Relaxed structures from a DFT study of a regular Hf-O bond near the interface of monoclinic HfO2(001) on amorphous SiO2

They can include metastable forms and reference structures, such as a clean host or a free molecule. Learned potentials proposed many of the starting structures, and made any amorphous part.

A reaction's end (H2Hf50O178Si39), relaxed in HSE06:
269
Lattice="11.4649 0 0 0.1224 11.5557 0 0 0 26.6217" pbc="T T T"
O 10.499 1.833 0.107
O 0.531 4.083 0.053
O 2.88 8.646 0.09
O 7.942 8.84 0.105
O 3.455 11.327 0.093
O 1.181 6.739 0.212
O 6.157 4.154 0.311
O 2.783 2.301 0.514
O 9.639 5.298 0.527
O 0.591 9.311 0.511
O 7.457 0.262 0.619
Hf 5.691 11.409 0.678
O 5.456 7.023 0.755
Hf 3.548 6.786 0.949
Hf 10 9.019 0.973
Hf 0.786 2.236 1.223
Hf 7.758 4.491 1.25
Hf 9.124 0.794 1.408
Hf 4.727 3.197 1.391
Hf 0.131 5.59 1.586
Hf 2.408 10.102 1.552
Hf 6.822 7.997 1.676
O 1.197 0.319 1.78
O 8.313 2.69 1.816
O 3.619 4.907 1.762
O 5.854 9.736 1.887
O 10.63 7.356 2.005
O 5.471 1.453 2.362
O 10.128 10.695 2.398
O 0.909 3.779 2.543
O 7.745 6.171 2.463
O 3.285 8.36 2.567
O 10.823 1.749 2.739
O 8.617 8.672 2.718
O 6.305 4.022 2.827
O 1.677 6.273 2.824
O 3.856 10.965 2.785
O 3.544 2.856 3.227
O 10.328 5.12 3.229
O 8.144 0.562 3.283
O 1.249 9.741 3.269
O 5.888 7.584 3.489
Hf 0.217 0.004 3.654
Hf 7.147 2.295 3.689
Hf 2.622 4.621 3.696
Hf 9.495 6.972 3.709
Hf 4.837 9.352 3.746
Hf 3.971 1.057 4.031
Hf 1.77 7.935 4.13
Hf 8.667 10.304 4.098
Hf 10.859 3.356 4.158
Hf 6.317 5.693 4.176
O 1.938 0.793 4.411
O 8.857 3.042 4.508
O 4.323 5.391 4.483
O 6.656 10.033 4.457
O 11.227 7.562 4.564
O 5.862 1.321 5.034
O 10.546 10.559 5.044
O 1.308 3.641 5.102
O 8.218 5.936 5.116
O 3.645 8.255 5.158
O 11.156 1.472 5.336
O 4.38 10.725 5.347
O 6.607 3.783 5.387
O 2.07 6.08 5.415
O 8.956 8.389 5.369
O 3.598 2.05 5.902
O 1.364 8.975 5.917
O 8.282 11.303 5.922
O 10.5 4.385 5.957
O 5.958 6.598 6.048
Hf 1.596 1.742 6.284
Hf 8.483 4.06 6.346
Hf 10.855 8.623 6.339
Hf 6.284 10.965 6.293
Hf 3.931 6.36 6.376
Hf 9.905 0.424 6.709
Hf 5.319 2.757 6.719
Hf 3.108 9.657 6.744
Hf 0.777 5.066 6.788
Hf 7.701 7.352 6.789
O 2.138 11.447 7.039
O 8.971 2.24 7.131
O 4.371 4.539 7.147
O 6.717 9.127 7.1
O 11.316 6.857 7.231
O 10.878 10.281 7.641
O 6.207 1.052 7.656
O 1.652 3.356 7.713
O 8.573 5.659 7.767
O 4.002 7.959 7.767
O 0.105 1.29 7.946
O 4.786 10.52 7.928
O 7.023 3.627 7.994
O 2.451 5.916 8.041
O 9.357 8.195 8.029
O 8.826 0.085 8.513
O 4.283 2.436 8.541
O 2.01 9.301 8.504
O 11.157 4.708 8.616
O 6.667 7.037 8.675
Hf 7.911 1.875 8.9
Hf 5.668 8.807 8.938
Hf 1.089 11.112 8.871
Hf 3.328 4.212 8.979
Hf 10.234 6.512 9.061
Hf 4.701 0.597 9.282
Hf 0.159 2.894 9.373
Hf 7.099 5.212 9.439
Hf 9.377 9.836 9.352
Hf 2.495 7.553 9.455
O 2.705 0.257 9.662
O 7.392 9.539 9.723
O 9.636 2.44 9.868
O 5.098 4.896 9.873
O 0.528 7.107 9.915
O 6.586 0.846 10.249
O 11.254 10.134 10.198
O 2.02 3.183 10.306
O 8.966 5.38 10.394
O 4.429 7.74 10.393
O 0.464 0.991 10.543
O 7.338 3.293 10.531
O 5.139 10.232 10.508
O 2.841 5.604 10.64
O 9.691 7.917 10.725
O 4.316 1.613 11.068
O 2.109 8.839 11.1
O 8.968 10.955 11.13
O 11.249 3.867 11.251
Hf 2.318 1.206 11.524
O 6.726 6.123 11.505
Hf 9.216 3.627 11.585
Hf 4.72 5.92 11.65
Hf 7.061 10.459 11.596
Hf 0.115 8.257 11.7
Hf 6.127 2.199 11.789
Hf 10.751 11.535 11.828
Hf 3.852 9.465 11.892
Hf 1.553 4.59 12.028
O 3.019 11.137 12.344
Hf 8.428 7.04 12.366
O 7.522 8.758 12.365
O 4.988 3.842 12.478
O 1.448 6.872 12.555
O 11.007 9.839 12.705
O 9.629 1.651 12.795
O 2.531 2.88 12.85
O 7.199 0.671 12.873
O 7.607 3.071 13.04
O 3.98 7.71 12.992
O 0.689 0.652 13.147
O 9.338 4.95 13.084
O 5.455 10.5 13.08
O 10.487 7.07 13.163
O 3.257 5.386 13.268
Si 3.988 3.089 13.54
O 4.771 1.587 13.603
Si 8.241 1.704 13.642
O 0.462 4.777 13.645
Si 2.693 6.881 13.578
Si 10.58 5.584 13.931
Si 5.03 0.039 14.232
H 6.095 6.051 14.23
H 5.427 5.729 14.315
O 1.591 9.819 14.264
O 8.11 6.961 14.363
Si 0.825 11.283 14.461
O 3.902 3.524 15.047
O 2.275 7.398 15.055
O 3.926 11.032 15.076
O 10.785 11.032 15.059
O 8.19 1.677 15.265
O 6.137 0.236 15.379
O 10.406 5.382 15.532
Si 1.596 8.793 15.531
O 8.953 9.142 15.587
O 1.52 0.4 15.71
Si 8.245 7.68 15.78
O 11.517 8.652 15.957
Si 10.352 9.793 16.021
Si 6.885 1.372 16.23
Si 2.897 11.107 16.299
O 5.986 2.717 16.441
O 6.781 7.845 16.422
Si 4.595 3.562 16.492
O 2.445 9.582 16.674
O 4.771 5.129 16.809
O 9.052 6.906 16.982
Si 10.266 5.849 17.07
O 3.505 2.938 17.493
O 10.258 10.351 17.516
O 3.404 0.296 17.572
O 0.17 6.556 17.561
O 7.207 0.763 17.69
O 4.582 7.691 17.652
Si 6.087 8.305 17.787
Si 4.203 6.137 17.945
O 6.312 9.892 17.877
O 2.625 5.987 18.137
O 10.023 4.687 18.217
Si 3.065 1.668 18.369
O 1.494 1.682 18.701
Si 7.03 11.074 18.713
Si 1.206 6.372 18.777
Si 10.064 10.591 19.085
O 6.656 7.69 19.188
O 4.972 5.664 19.28
O 8.465 10.68 19.37
O 10.723 0.383 19.485
O 1.335 7.727 19.624
O 3.974 1.724 19.684
Si 10.714 4.386 19.686
O 0.65 5.195 19.732
Si 0.383 1.468 19.863
O 10.75 9.386 19.926
O 5.952 11.39 19.869
O 11.031 2.843 19.99
Si 6.144 6.436 20.066
O 7.381 5.452 20.327
Si 0.732 8.923 20.497
O 1.818 10.134 20.457
Si 4.82 0.789 20.682
O 9.792 4.861 20.93
O 1.188 1.007 21.213
O 5.831 1.725 21.507
O 5.473 6.834 21.495
Si 8.327 5.011 21.557
Si 2.2 11.242 21.59
O 3.804 11.549 21.554
O 5.229 4.205 21.992
O 0.56 8.479 22.049
O 7.75 3.592 22.149
Si 6.247 3.005 22.373
Si 5.037 5.708 22.572
O 8.294 6.188 22.692
O 1.722 10.606 23.023
O 3.543 5.831 23.107
Si 0.753 9.331 23.408
O 6.057 2.473 23.899
O 6.001 5.841 23.861
O 10.781 9.81 23.947
Si 7.396 6.609 23.991
O 10.139 0.696 24.333
O 7.121 8.171 24.251
O 11.239 2.979 24.42
O 1.707 4.674 24.36
O 8.287 10.409 24.492
O 3.53 1.431 24.59
Si 3.216 5.173 24.559
O 1.338 8.407 24.596
O 10.71 5.494 24.76
Si 9.813 10.761 24.799
Si 4.806 2.431 24.899
O 4.139 3.888 24.926
Si 0.333 4.354 25.067
Si 11.098 1.608 25.211
O 8.149 6.03 25.306
Si 7.28 9.415 25.292
O 1.133 1.075 25.679
O 3.445 6.213 25.712
O 5.951 10.201 25.714
Si 9.688 6.21 25.778
Si 2.769 1.097 25.983
O 10.147 7.715 26.011
Si 1.382 8.218 26.194
O 5.209 1.831 26.369
O 9.976 10.759 26.416

A reaction's end (H2Hf50O178Si39), relaxed in HSE06:
269
Lattice="11.4649 0 0 0.1224 11.5557 0 0 0 26.6217" pbc="T T T"
O 0.53 4.097 0.047
O 10.487 1.858 0.112
O 2.869 8.659 0.09
O 7.933 8.844 0.093
O 3.438 11.336 0.085
O 1.179 6.746 0.212
O 6.151 4.16 0.302
O 2.77 2.31 0.506
O 9.628 5.308 0.511
O 0.577 9.321 0.515
O 7.444 0.276 0.617
O 5.447 7.03 0.742
Hf 5.68 11.417 0.665
Hf 3.538 6.794 0.932
Hf 9.986 9.028 0.972
Hf 0.775 2.244 1.222
Hf 7.75 4.498 1.242
Hf 9.114 0.802 1.408
Hf 4.715 3.205 1.383
Hf 0.116 5.596 1.579
Hf 2.396 10.114 1.551
O 3.603 4.916 1.747
Hf 6.808 8.007 1.664
O 1.183 0.329 1.778
O 8.303 2.699 1.816
O 5.837 9.745 1.875
O 10.614 7.363 1.996
O 5.456 1.462 2.356
O 7.73 6.181 2.449
O 10.115 10.702 2.403
O 0.892 3.788 2.539
O 3.271 8.366 2.559
O 10.81 1.754 2.741
O 8.602 8.683 2.709
O 6.291 4.029 2.818
O 1.657 6.28 2.817
O 3.841 10.975 2.78
O 3.528 2.866 3.216
O 10.308 5.125 3.219
O 8.129 0.569 3.28
O 1.238 9.752 3.268
O 5.875 7.596 3.475
Hf 0.202 0.012 3.656
Hf 7.13 2.302 3.682
Hf 2.605 4.63 3.685
Hf 9.479 6.981 3.699
Hf 4.823 9.361 3.737
Hf 3.954 1.068 4.025
Hf 1.754 7.942 4.12
Hf 8.654 10.312 4.098
Hf 10.841 3.363 4.153
Hf 6.302 5.702 4.159
O 1.921 0.806 4.406
O 6.641 10.048 4.45
O 8.841 3.04 4.511
O 4.307 5.402 4.462
O 11.209 7.576 4.553
O 5.847 1.33 5.03
O 10.531 10.568 5.047
O 1.29 3.65 5.094
O 8.201 5.944 5.101
O 3.626 8.267 5.143
O 11.14 1.48 5.346
O 4.362 10.737 5.34
O 6.591 3.791 5.38
O 2.053 6.085 5.399
O 8.939 8.401 5.355
O 3.581 2.055 5.894
O 10.479 4.394 5.947
O 1.347 8.979 5.913
O 8.268 11.316 5.927
O 5.937 6.61 6.02
Hf 1.581 1.753 6.286
Hf 8.465 4.064 6.342
Hf 10.836 8.635 6.331
Hf 6.266 10.98 6.287
Hf 3.915 6.366 6.355
Hf 9.886 0.438 6.72
Hf 5.306 2.76 6.713
Hf 3.087 9.675 6.729
Hf 0.759 5.068 6.774
Hf 7.68 7.36 6.768
O 2.102 11.459 7.034
O 4.345 4.538 7.123
O 6.703 9.143 7.086
O 8.966 2.257 7.152
O 11.298 6.859 7.208
O 10.86 10.293 7.643
O 6.194 1.059 7.657
O 1.634 3.362 7.706
O 8.551 5.669 7.745
O 3.975 7.971 7.736
O 4.767 10.529 7.919
O 0.078 1.314 7.973
O 7.003 3.628 7.992
O 2.433 5.92 8.014
O 9.34 8.202 8.015
O 8.827 0.109 8.544
O 4.254 2.432 8.525
O 1.996 9.323 8.498
O 11.139 4.703 8.607
O 6.626 7.038 8.615
Hf 7.903 1.903 8.925
Hf 3.291 4.202 8.946
Hf 5.653 8.814 8.914
Hf 1.063 11.128 8.877
Hf 10.21 6.511 9.034
Hf 4.697 0.603 9.279
Hf 0.103 2.904 9.404
Hf 7.072 5.231 9.423
Hf 2.473 7.563 9.403
Hf 9.365 9.837 9.355
O 2.686 0.279 9.646
O 7.381 9.51 9.721
O 5.058 4.883 9.822
O 9.595 2.511 9.924
O 0.515 7.086 9.879
O 6.59 0.853 10.244
O 11.256 10.104 10.199
O 1.973 3.184 10.309
O 8.964 5.4 10.349
O 4.379 7.756 10.344
O 5.132 10.229 10.496
O 0.426 0.979 10.575
O 7.305 3.331 10.564
O 2.805 5.609 10.612
O 9.683 7.899 10.719
O 4.313 1.609 11.061
O 2.078 8.788 11.093
O 8.966 10.882 11.153
O 11.218 3.959 11.324
O 6.633 6.269 11.33
Hf 2.306 1.199 11.514
Hf 4.686 5.938 11.565
Hf 7.045 10.405 11.611
Hf 9.178 3.715 11.66
Hf 0.129 8.162 11.671
Hf 6.132 2.176 11.796
Hf 3.835 9.449 11.866
Hf 10.761 11.431 11.87
Hf 1.579 4.577 12.013
Hf 8.387 6.986 12.284
O 2.984 11.111 12.297
O 7.456 8.722 12.411
O 5.043 3.854 12.475
H 8.18 5.094 12.499
O 1.442 6.861 12.632
O 10.989 9.685 12.718
O 9.629 1.469 12.815
O 2.575 2.873 12.814
O 7.166 0.599 12.882
O 10.419 6.567 12.994
O 3.998 7.707 12.97
O 7.639 2.974 13.077
O 5.402 10.481 13.078
O 0.693 0.589 13.174
O 3.329 5.387 13.229
Si 4.02 3.109 13.52
O 4.8 1.597 13.587
Si 8.258 1.577 13.645
Si 2.741 6.86 13.592
O 9.738 4.135 13.789
O 0.748 4.687 13.789
Si 10.82 5.375 14.086
Si 5.018 0.043 14.218
H 8.868 4.311 14.17
O 8.155 6.781 14.33
O 1.624 9.8 14.286
Si 0.829 11.245 14.501
O 3.911 3.506 15.038
O 10.779 10.941 15.044
O 3.871 11.12 15.05
O 2.364 7.38 15.079
O 8.193 1.587 15.272
O 6.108 0.198 15.39
Si 1.662 8.768 15.544
O 9.02 8.979 15.532
O 10.748 5.541 15.678
Si 8.254 7.546 15.729
O 1.465 0.362 15.783
O 0.118 8.59 15.963
Si 10.377 9.69 16.001
Si 6.88 1.325 16.234
Si 2.897 11.113 16.317
O 6.007 2.698 16.424
O 6.793 7.801 16.359
Si 4.615 3.549 16.475
O 2.505 9.569 16.683
O 4.773 5.124 16.777
O 8.996 6.763 16.974
Si 10.333 5.897 17.192
O 3.542 2.932 17.498
O 10.234 10.26 17.489
O 3.423 0.291 17.584
O 4.609 7.669 17.635
O 7.204 0.726 17.697
Si 6.129 8.251 17.748
O 0.088 6.727 17.842
Si 4.199 6.122 17.922
O 6.382 9.833 17.876
O 2.611 6.002 18.116
O 10.114 4.658 18.252
Si 3.107 1.667 18.381
O 1.539 1.701 18.725
Si 7.07 11.028 18.72
Si 1.252 6.376 18.897
O 6.703 7.606 19.134
Si 10.111 10.544 19.058
O 4.968 5.625 19.252
O 10.794 0.335 19.428
O 8.516 10.661 19.377
O 4.034 1.705 19.684
Si 10.773 4.351 19.733
O 0.728 5.134 19.792
O 1.482 7.676 19.802
Si 0.417 1.439 19.865
O 10.832 9.343 19.882
O 5.984 11.336 19.876
O 11.042 2.797 20.025
Si 6.163 6.376 20.029
O 7.395 5.387 20.308
Si 0.789 8.916 20.539
O 1.87 10.128 20.49
Si 4.871 0.764 20.684
O 9.823 4.847 20.949
O 1.212 0.99 21.224
O 5.896 1.7 21.495
O 5.495 6.797 21.454
O 3.723 0 21.573
Si 8.346 4.994 21.554
Si 2.243 11.243 21.616
O 5.246 4.178 21.982
O 0.535 8.523 22.088
O 7.774 3.585 22.175
Si 6.271 2.986 22.373
Si 5.049 5.687 22.546
O 8.295 6.197 22.662
O 3.555 5.819 23.081
O 1.758 10.621 23.054
Si 0.762 9.368 23.439
O 6.009 5.841 23.837
O 6.05 2.454 23.895
Si 7.399 6.618 23.964
O 10.802 9.865 23.984
O 7.117 8.179 24.231
O 10.101 0.734 24.347
O 1.712 4.681 24.349
O 11.232 3.001 24.416
Si 3.221 5.181 24.541
O 8.284 10.414 24.488
O 3.513 1.443 24.583
O 1.335 8.416 24.607
O 10.721 5.518 24.754
Si 9.799 10.794 24.814
Si 4.797 2.433 24.891
O 4.144 3.897 24.915
Si 0.337 4.372 25.061
Si 11.08 1.635 25.213
O 8.154 6.042 25.277
Si 7.272 9.418 25.28
O 1.114 1.088 25.674
O 3.443 6.229 25.69
O 5.945 10.207 25.701
Si 9.686 6.225 25.765
Si 2.751 1.107 25.976
O 10.142 7.731 26.006
Si 1.371 8.228 26.201
O 5.196 1.837 26.363
O 9.957 10.786 26.431
